Relaxed structures: amorphous Hf67La22Al11 oxynitride with 42% N

A learned potential made each cell by melting and quenching, and DFT then relaxed it at 0 K.

A cell of the glass, with its volume free (Al4Hf26La9N25O34), relaxed in r2SCAN+rVV10:
98
Lattice="11.2664 0 0 0 11.2664 0 0 0 11.2664" pbc="T T T"
Hf 8.044 10.277 0.017
N 0.923 5.892 0.129
Hf 2.977 10.884 0.179
N 3.906 6.635 0.287
N 10.022 10.859 0.389
O 0.089 2.769 0.549
O 7.161 6.14 0.45
N 6.517 8.912 0.637
N 9.456 7.743 0.88
O 1.827 9.105 1.02
O 5.569 3.757 1.126
O 6.973 0.454 1.178
Hf 0.318 0.909 1.335
La 2.04 3.835 1.263
Hf 7.593 4.375 1.374
Hf 10.897 6.235 1.624
Hf 10.084 9.429 1.938
O 4.184 10.836 1.922
O 2.257 1.104 1.981
O 9.403 4.961 2.02
Hf 7.527 7.559 2.03
Hf 6.01 10.146 2.26
N 8.221 9.733 2.422
Al 1.402 9.106 2.708
O 0.166 7.854 2.803
O 7.773 3.071 2.933
N 0.293 10.561 2.929
O 6.833 5.718 3.029
N 10.595 1.915 3.081
N 0.461 5.052 3.243
O 3.177 3.82 3.254
O 5.905 8.429 3.283
La 8.36 0.962 3.398
Hf 3.163 0.109 3.727
La 5.378 3.454 3.665
Hf 10.173 3.842 3.675
O 2.739 9.238 3.738
O 6.596 10.888 4.127
Al 0.057 0.618 4.158
N 8.458 7.658 4.326
O 4.498 1.432 4.434
O 1.657 0.845 4.861
Hf 7.22 5.984 4.978
La 10.688 7.144 5.022
Hf 7.137 9.012 5.018
La 2.067 4.36 5.13
Hf 3.96 8.246 5.111
O 9.084 4.981 5.159
O 4.396 10.271 5.15
O 3.045 6.435 5.307
O 10.122 0.481 5.455
O 11.072 3.403 5.63
N 5.836 4.608 5.722
N 7.214 1.808 5.783
N 5.942 7.539 5.767
Hf 5.676 0.457 5.868
O 0.383 8.749 6.09
N 7.485 10.38 6.739
Hf 8.854 0.719 6.937
Hf 6.876 3.427 7.036
Hf 9.989 4.373 7.025
La 1.057 1.053 7.106
O 11.203 6.026 7.148
N 3.414 8.489 7.073
O 2.571 2.942 7.29
La 4.614 6.292 7.43
O 4.394 0.631 7.492
O 8.006 5.103 7.588
O 8.871 2.701 7.672
Hf 1.412 8.396 7.698
N 1.688 10.362 8.255
N 10.313 0.443 8.426
Hf 3.929 10.034 8.37
Al 7.312 9.866 8.519
N 5.616 3.183 8.608
Hf 3.805 2.383 8.723
O 11.162 3.88 8.709
N 5.72 9.099 8.783
O 2.175 6.688 8.91
Hf 0.301 5.798 9.325
N 5.779 6.165 9.5
O 7.45 0.124 9.64
N 0.189 8.279 9.623
O 8.564 9.058 9.613
Hf 7.747 5.366 9.652
N 9.583 6.128 9.702
Hf 0.082 10.429 9.684
La 9.97 2.352 9.982
O 4.08 0.807 10.156
O 3.395 3.682 10.333
Al 9.732 7.84 10.257
N 3.501 9.197 10.275
Hf 5.311 8.051 10.477
N 7.94 3.604 10.736
N 1.251 0.393 10.789
La 6.207 1.847 10.753
Hf 4.816 5.023 10.9
Hf 2.227 7.601 10.903

A cell of the glass, with its volume free (Al5Hf27La9N26O36), relaxed in r2SCAN+rVV10:
103
Lattice="11.2102 0 0 0 11.2102 0 0 0 11.2102" pbc="T T T"
N 7.808 2.222 0.161
O 5.093 2.25 0.296
La 2.692 2.413 0.29
Hf 0.6 6.416 0.506
Hf 6.541 6.425 0.645
Hf 3.704 9.4 0.694
N 2.132 7.743 1.092
O 1.801 10.562 1.055
Hf 8.967 3.699 1.194
O 10.592 8.165 1.167
O 1.874 4.975 1.276
Hf 3.578 6.269 1.34
N 10.528 2.055 1.441
Hf 6.959 9.596 1.39
N 5.226 10.685 1.422
O 10.351 5.279 1.606
N 4.972 7.844 1.58
Hf 6.863 1.531 1.842
Hf 0.945 9.071 2.241
O 7.26 5.838 2.411
N 8.099 11.047 2.393
O 2.741 2.573 2.735
N 8.342 2.65 2.854
O 5.646 2.692 2.968
Hf 9.894 0.948 3.083
O 4.12 5.605 3.145
O 2.897 9.47 3.134
La 0.591 3.888 3.181
La 9.346 6.957 3.331
N 6.937 8.598 3.288
Hf 4.875 9.256 3.545
N 0.099 10.466 3.539
O 0.496 7.729 3.742
La 2.174 0.569 3.829
Hf 4.157 3.639 3.843
Hf 6.178 6.482 4.027
N 0.131 1.894 4.409
O 10.563 5.255 4.545
Hf 7.725 10.204 4.477
N 5.465 10.954 4.503
Al 11.039 9.085 4.834
La 7.204 2.809 4.887
O 2.452 4.391 4.908
O 8.859 0.721 4.986
O 5.584 4.738 5.013
La 2.568 6.797 5.044
N 4.752 7.736 4.995
N 9.241 8.94 4.999
N 7.844 6.293 5.296
O 4.511 2.363 5.439
O 1.221 8.797 5.952
Hf 10.385 1.599 6.133
O 2.749 0.776 6.219
O 6.877 9.474 6.219
Hf 4.959 0.394 6.291
O 9.14 3.213 6.264
Hf 9.694 5.239 6.322
O 10.332 7.193 6.56
Al 5.284 8.617 6.556
O 6.729 1.389 6.723
Hf 8.371 8.002 6.698
La 2.868 3.222 6.888
N 3.886 9.764 6.994
Hf 1.826 10.325 7.015
La 6.263 5.405 7.214
O 10.913 10.953 7.154
O 0.693 2.394 7.271
O 2.899 5.997 7.444
N 6.15 7.626 7.845
O 8.391 6.13 7.867
N 10.789 4.91 8.086
Al 7.522 1.95 8.186
La 0.73 7.168 8.164
Al 9.73 10.651 8.508
O 9.03 1.1 8.593
O 7.685 3.697 8.629
O 4.954 4.196 8.645
N 8.759 9.05 8.591
O 5.593 10.562 8.65
N 1.824 9.473 8.832
Al 3.812 9.819 8.922
Hf 0.455 3.251 9.034
O 6.087 1.846 9.19
Hf 6.679 8.958 9.295
N 2.382 3.674 9.43
Hf 9.123 5.099 9.413
Hf 3.444 5.373 9.368
O 1.809 6.341 10.09
O 10.33 6.794 10.14
O 4.573 8.691 10.138
N 0.708 1.508 10.172
Hf 6.24 3.585 10.324
N 10.346 10.491 10.346
Hf 1.269 10.805 10.325
N 3.462 11.152 10.305
O 10.049 3.497 10.371
Hf 5.471 0.455 10.473
Hf 9.487 8.585 10.606
O 7.186 10.574 10.727
Hf 9.867 1.351 10.838
N 7.721 4.963 11.019
N 4.802 5.353 11.113
N 7.58 8.055 11.134

A cell of the glass, with its volume free (Al4Hf26La8N24O34), relaxed in r2SCAN+rVV10:
96
Lattice="10.9323 0 0 0 10.9323 0 0 0 10.9323" pbc="T T T"
O 9.761 2.763 0.135
N 2.042 8.768 0.096
Hf 5.636 0.557 0.272
O 7.432 1.68 0.282
O 3.629 0.378 0.447
Hf 6.144 7.99 0.434
N 9.837 10.69 0.516
La 2.222 6.371 0.857
O 10.694 6.571 0.926
O 7.16 4.458 1.086
Hf 10.828 1.559 1.181
O 5.198 2.444 1.307
O 8.205 7.433 1.274
Hf 5.105 4.468 1.539
Hf 3.275 9.704 1.536
N 5.427 9.594 1.586
O 1.48 2.678 1.781
N 5.566 6.623 1.888
La 8.908 9.634 2.41
Hf 7.437 6.047 2.65
La 7.525 2.399 2.859
Hf 10.491 6.294 2.948
N 3.074 8.042 2.86
O 9.924 1.543 2.997
O 9.066 4.892 2.951
N 1.391 5.633 3.002
N 3.722 4.425 3.053
N 2.385 10.753 3.097
O 7.476 0.144 3.272
Hf 1.706 3.678 3.436
O 10.695 8.333 3.429
Hf 5.512 8.372 3.424
O 6.363 4.455 3.698
N 7.577 7.732 3.957
Hf 1.629 9.125 4.034
Hf 3.246 6.248 4.054
O 5.438 1.781 4.359
O 2.838 2.411 4.591
Hf 3.633 0.473 4.69
Hf 4.739 3.579 4.721
O 0.122 3.476 4.841
N 4.928 7.036 4.868
N 5.075 9.824 4.886
Hf 10.213 1.475 5.035
N 10.361 6.293 5.192
N 10.116 10.345 5.176
O 2.343 7.593 5.367
Hf 9.632 8.249 5.433
O 8.371 1.934 5.544
La 7.243 10.728 5.547
N 2.733 4.863 5.735
N 2.447 10.043 5.764
Al 10.105 4.637 5.925
La 6.937 6.273 5.971
Hf 4.087 8.573 6.132
O 8.445 4.39 6.446
O 5.655 4.105 6.471
Hf 2.198 2.949 6.566
Hf 1.205 6.434 6.563
O 3.704 1.45 6.679
N 0.581 1.58 6.724
N 0.055 8.316 6.92
N 8.048 8.471 7.045
Hf 0.707 10.392 6.956
O 6.373 1.123 7.231
Hf 7.238 2.981 7.266
O 5.315 7.266 7.38
N 0.193 4.786 7.522
Al 4.774 0.703 7.885
O 4.652 9.784 7.875
Al 9.578 8.712 8.167
O 2.756 3.307 8.421
La 4.291 5.247 8.5
N 2.169 6.817 8.489
Hf 6.443 8.563 8.558
O 1.805 10.088 8.636
N 9.968 10.526 8.584
O 8.529 2.272 8.767
La 10.919 2.609 8.86
O 6.615 4.048 8.936
Hf 3.029 8.552 9.25
Hf 0.262 5.884 9.304
O 4.88 1.363 9.484
N 10.287 7.92 9.656
O 7.48 7.365 9.797
Hf 8.508 0.38 9.91
N 4.771 7.758 9.94
O 9.23 5.269 9.965
N 6.882 10.102 10.008
Hf 0.351 9.826 10.173
O 1.184 4.546 10.341
O 1.01 1.102 10.44
Hf 7.989 3.691 10.37
La 2.997 2.491 10.691
Al 9.105 6.969 10.718
O 3.988 4.772 10.876

A cell of the glass, with its volume free (Al4Hf26La9N25O34), relaxed in r2SCAN+rVV10:
98
Lattice="11.2171 0 0 0 11.2171 0 0 0 11.2171" pbc="T T T"
N 5.2 7.612 0.216
Al 2.936 10.916 0.322
Hf 0.022 9.079 0.443
N 6.966 0.078 0.84
O 7.74 2.868 0.85
Hf 5.637 9.563 0.79
La 3.279 2.947 0.948
N 9.461 9.85 0.906
Hf 4.004 6.247 1.033
O 1.563 10.138 1.019
Al 6.348 1.767 1.145
La 10.35 2.388 1.099
O 8.067 6.827 1.188
Hf 7.389 4.831 1.409
O 1.919 5.576 1.52
O 9.569 4.655 1.694
Hf 10.012 6.616 1.74
O 5.306 4.908 1.762
O 3.994 10.666 1.838
O 1.272 2.221 2.025
O 0.222 8.091 2.34
O 5.283 2.138 2.477
Hf 8.163 10.275 2.506
N 6.437 9.262 2.714
O 3.576 6.927 2.934
La 2.541 9.069 3.012
O 0.391 4.664 3.421
O 7.736 0.692 3.605
Al 0.916 2.911 3.593
N 7.552 4.868 3.565
O 2.965 3.888 3.733
Hf 2.037 5.702 3.722
N 9.719 6.701 3.832
La 5.266 0.253 3.941
N 10.232 2.541 3.866
La 5.445 4.018 4.048
Hf 9.545 4.562 3.981
La 7.318 7.407 3.961
O 0.782 10.03 4.091
N 8.986 9.48 4.305
Hf 10.722 8.368 4.487
O 1.496 7.422 4.793
N 1.422 2.118 5.228
O 3.363 10.533 5.246
Hf 1.437 0.115 5.416
Hf 8.455 0.077 5.351
N 4.882 2.168 5.469
O 1.817 5.073 5.787
Hf 10.467 2.399 5.907
Hf 3.09 3.332 5.896
O 10.634 0.116 6.048
O 9.855 4.363 6.057
O 4.458 4.839 6.117
N 6.61 10.952 6.079
O 7.117 7.109 6.175
N 8.483 1.866 6.52
Hf 1.46 6.713 6.861
N 11.047 8.208 6.912
Hf 6.157 1.59 6.977
Al 3.688 10.584 7.07
La 7.899 5.276 7.236
N 1.819 10.864 7.454
La 6.942 8.95 7.621
Hf 11.102 10.069 7.722
O 4.58 9.295 7.805
N 4.251 0.934 7.945
O 2.694 3.326 7.904
O 6.306 3.569 8.032
O 2.963 7.078 8.044
N 0.017 2.072 8.051
O 9.155 10.541 8.257
Hf 9.098 1.378 8.468
La 4.413 5.016 8.465
Hf 2.187 1.475 8.585
N 0.467 5.795 8.566
O 5.658 7.029 8.842
N 8.515 6.968 8.811
Hf 10.933 3.882 8.907
Hf 10.426 7.373 9.011
N 7.086 1.052 9.059
O 8.978 3.506 9.1
Hf 4.089 8.225 9.546
O 11.157 9.288 9.598
Hf 5.099 0.602 9.763
Hf 6.991 3.17 9.959
N 6.955 9.232 10.153
Hf 7.091 7.093 10.389
O 9.634 1.104 10.467
N 2.681 1.217 10.512
N 4.168 10.071 10.493
N 6.809 5.06 10.602
Hf 8.284 10.693 10.612
O 0.466 3.868 10.713
O 3.351 4.922 10.685
Hf 1.386 5.815 10.788
O 2.591 7.461 10.8
N 5.332 2.304 10.883
N 10.889 7.024 11.077

A cell of the glass, with its volume free (Al5Hf26La8N25O34), relaxed in r2SCAN+rVV10:
98
Lattice="11.0458 0 0 0 11.0458 0 0 0 11.0458" pbc="T T T"
N 7.941 1.576 0.135
Hf 9.47 10.835 0.105
Al 1.868 3.865 0.299
La 6.56 8.121 0.303
Hf 3.567 6.733 0.458
O 1.904 7.995 0.557
N 5.612 10.726 0.632
N 8.55 4.542 0.666
O 4.74 5.101 0.672
Hf 10.898 7.556 0.693
N 0.073 0.87 0.843
Hf 9.682 2.836 0.827
Hf 1.249 10.26 1.003
O 5.245 2.423 1.274
O 8.795 7.607 1.356
N 4.55 7.876 1.772
Hf 6.823 0.991 1.898
O 2.391 4.035 1.991
O 2.954 11.014 2.027
O 8.532 10.769 2.053
O 11.035 9.117 2.374
Hf 4.644 4.193 2.509
O 0.173 6.367 2.54
Hf 4.673 9.876 2.519
O 10.087 3.158 2.755
Hf 8.465 8.893 2.863
La 8.624 5.336 2.954
O 6.259 5.423 3.012
N 6.568 8.703 3.125
O 7.496 2.444 3.272
N 5.769 0.248 3.585
La 2.24 1.661 3.648
Hf 1.736 5.37 3.577
Hf 5.211 7.141 3.726
N 3.747 5.578 3.813
N 4.278 2.832 4.038
Hf 0.044 7.987 4.043
O 3.935 8.908 4.221
N 9.091 7.585 4.36
Hf 9.356 2.372 4.507
Hf 6.011 1.931 4.7
N 1.643 7.043 4.869
O 0.145 1.478 4.965
O 0.643 9.593 5.044
N 1.671 4.011 5.053
O 8.901 4.183 5.065
N 2.481 0.142 5.536
O 8.011 1.231 5.564
Hf 3.821 4.297 5.613
O 5.614 7.511 5.669
Hf 2.577 9.05 5.708
La 6.309 9.786 5.926
Al 0.565 0.066 6.054
O 5.845 3.719 6.068
Al 8.65 7.08 6.093
O 5.237 1.016 6.392
Hf 1.014 2.929 6.714
O 7.608 5.803 6.741
O 9.937 2.688 6.82
Hf 1.274 6.357 6.781
O 10.258 6.713 6.776
O 10.093 10.591 6.84
O 7.96 8.402 7.026
N 3.259 2.875 7.167
Hf 8.424 4.056 7.181
N 3.39 5.748 7.169
Hf 3.266 0.69 7.303
O 3.899 9.665 7.288
Hf 8.878 0.97 7.544
N 1.427 8.257 7.456
N 1.22 1.074 7.755
Hf 5.538 2.576 7.768
La 5.694 6.586 7.818
N 0.978 4.503 7.999
O 7.321 10.847 7.966
N 7.48 2.564 8.278
La 9.985 8.669 8.342
Hf 3.033 4.369 8.707
O 5.121 4.312 8.836
O 9.23 4.614 8.901
N 4.941 1.132 9.225
La 2.643 8.878 9.229
O 9.896 0.772 9.359
Al 10.958 4.826 9.438
Hf 6.772 0.359 9.85
Hf 0.95 1.453 9.853
O 7.195 6.349 9.887
O 4.497 7.514 9.947
N 10.444 6.502 10.102
N 2.735 2.639 10.303
Al 8.782 5.728 10.284
O 7.928 9.719 10.273
O 2.267 5.371 10.444
N 2.314 10.947 10.361
N 0.172 3.455 10.692
La 6.502 3.809 10.703
N 10.826 9.344 10.686
Hf 3.931 1.075 11.007

A cell of the glass, with its volume free (Al4Hf27La9N25O36), relaxed in r2SCAN+rVV10:
101
Lattice="11.3233 0 0 0 11.3233 0 0 0 11.3233" pbc="T T T"
Hf 0.354 0.455 0.055
O 1.496 7.158 0.127
O 3.04 4.309 0.275
O 9.743 0.701 0.569
La 7.686 7.365 0.591
N 1.027 2.296 0.736
O 9.941 8.216 0.712
O 6.798 5.184 0.944
O 8.48 3.137 1.363
O 3.59 9.181 1.428
N 1.214 10.673 1.522
Hf 6.951 1.781 1.644
O 5.51 0.162 1.668
Hf 3.208 11.226 1.706
La 4.546 4.966 2.003
La 9.405 10.202 2.028
La 11.101 6.922 2.316
N 7.485 9.063 2.582
Hf 1.001 2.385 2.726
N 5.956 3.067 2.757
Hf 7.719 4.44 2.773
N 8.765 6.227 2.861
N 5.153 7.11 2.887
O 8.013 0.732 2.952
O 2.084 6.829 2.966
O 2.578 1.252 3.188
O 1.051 4.273 3.325
Hf 3.537 8.154 3.315
N 10.972 1.001 3.468
Hf 7.208 7.423 3.709
N 10.968 9.089 3.691
Hf 0.911 10.674 3.663
O 3.232 10.211 3.851
La 6.28 10.599 3.865
O 3.798 4.827 4.289
N 8.781 3.503 4.356
Hf 9.303 1.559 4.501
N 6.695 5.35 4.548
Hf 1.894 5.525 4.611
N 10.965 6.26 5.087
La 5.599 3.004 5.158
Hf 9.01 5.448 5.17
O 5.802 8.321 5.152
O 3.189 7.235 5.262
O 8.075 0.118 5.367
Hf 5.04 6.177 5.452
N 8.427 7.625 5.51
Hf 10.395 8.397 5.536
O 1.234 11.04 5.634
O 5.255 0.459 5.73
O 3.381 2.454 5.676
Hf 3.122 0.41 5.778
O 10.21 1.926 6.357
O 1.508 4.772 6.535
Al 6.95 8.167 6.508
O 0.648 7.972 6.785
O 9.948 9.955 6.763
Al 8.374 10.71 6.922
N 4.346 4.789 6.962
O 6.931 2.561 7.184
N 9.357 4.887 7.179
Hf 11.229 5.997 7.235
N 3.663 10.262 7.217
N 6.25 6.703 7.346
Al 5.406 10.833 7.259
Hf 2.824 3.435 7.4
La 2.788 8.099 7.505
N 6.891 9.731 7.501
O 2.458 1.257 7.58
Hf 8.896 2.854 7.594
La 0.054 0.353 7.659
O 8.7 0.635 8.086
O 9.833 7.302 8.2
Hf 5.177 5.58 8.621
Hf 8.224 6.152 8.579
O 5.295 0.569 8.733
O 0.996 6.472 8.865
Hf 6.019 2.521 8.995
O 4.155 3.139 9.111
Hf 3.113 11.148 9.112
O 1.742 3.841 9.213
N 6.827 4.489 9.259
Al 6.638 9.229 9.336
N 9.248 2.696 9.573
N 2.015 9.464 9.583
O 1.397 1 9.701
N 3.758 6.695 9.736
O 7.245 7.623 9.654
O 10.544 10.779 9.799
La 11.078 8.356 9.928
N 4.857 9.534 9.968
Hf 8.76 0.594 10.124
Hf 2.127 5.646 10.301
O 9.02 5.699 10.425
N 7.494 10.341 10.562
Hf 2.502 2.559 10.675
N 6.788 1.829 10.816
Hf 8.162 3.921 10.811
Hf 3.299 8.486 10.832
Hf 5.65 11.262 10.91
N 3.6 0.726 11.111
